Relaxed crystal structures

MgInPTe (Pmn21), relaxed in HSEsol:
{"group": "Pmn2_1", "cell": {"a": 4.263, "b": 8.789, "c": 6.108}, "sites": [["In", "2a", 0, 0.0963, 0], ["P", "2a", 0, 0.8817, 0.7256], ["Mg", "2a", 0, 0.6456, 0.9554], ["Te", "2a", 0, 0.3655, 0.7413]]}

MgInPTe (Pmn21), relaxed in HSEsol:
{"group": "Pmn2_1", "cell": {"a": 4.247, "b": 7.686, "c": 6.99}, "sites": [["In", "2a", 0, 0.051, 0], ["P", "2a", 0, 0.0826, 0.3612], ["Mg", "2a", 0, 0.3967, 0.4593], ["Te", "2a", 0, 0.3966, 0.8554]]}

MgInPTe (Cc), relaxed in HSEsol:
{"group": "Cc", "cell": {"a": 8.731, "b": 8.723, "c": 7.413, "beta": 125.23}, "sites": [["In", "4a", 0.019, 0.9032, 0], ["Mg", "4a", 0.9714, 0.3572, 0.0002], ["P", "4a", 0.1207, 0.1297, 0.2495], ["Te", "4a", 0.1224, 0.6285, 0.2511]]}

LiIn3P2Te2 (P-4m2), relaxed in HSEsol:
{"group": "P-4m2", "cell": {"a": 4.251, "c": 12.452}, "sites": [["Li", "1a", 0, 0, 0], ["Te", "2g", 0, 0.5, 0.1321], ["In", "2f", 0.5, 0.5, 0.2724], ["P", "2g", 0, 0.5, 0.6139], ["In", "1d", 0, 0, 0.5]]}

MgInPTe (R3m), relaxed in HSEsol:
{"group": "R3m", "cell": {"a": 4.269, "c": 21.664}, "sites": [["In", "3a", 0, 0, 0], ["Te", "3a", 0, 0, 0.1305], ["Mg", "3a", 0, 0, 0.5173], ["P", "3a", 0, 0, 0.6332]]}

MgInPTe (I212121), relaxed in HSEsol:
{"group": "I2_12_12_1", "cell": {"a": 6.135, "b": 6.137, "c": 12.227}, "sites": [["In", "4a", 0.2002, 0, 0.25], ["Mg", "4b", 0.25, 0.4563, 0], ["P", "4c", 0, 0.25, 0.1235], ["Te", "4c", 0, 0.25, 0.6232]]}

MgInPTe (Pmn21), relaxed in HSE06:
{"group": "Pmn2_1", "cell": {"a": 4.3, "b": 8.852, "c": 6.158}, "sites": [["In", "2a", 0, 0.0967, 0], ["P", "2a", 0, 0.8813, 0.7263], ["Mg", "2a", 0, 0.6454, 0.9552], ["Te", "2a", 0, 0.3663, 0.7393]]}
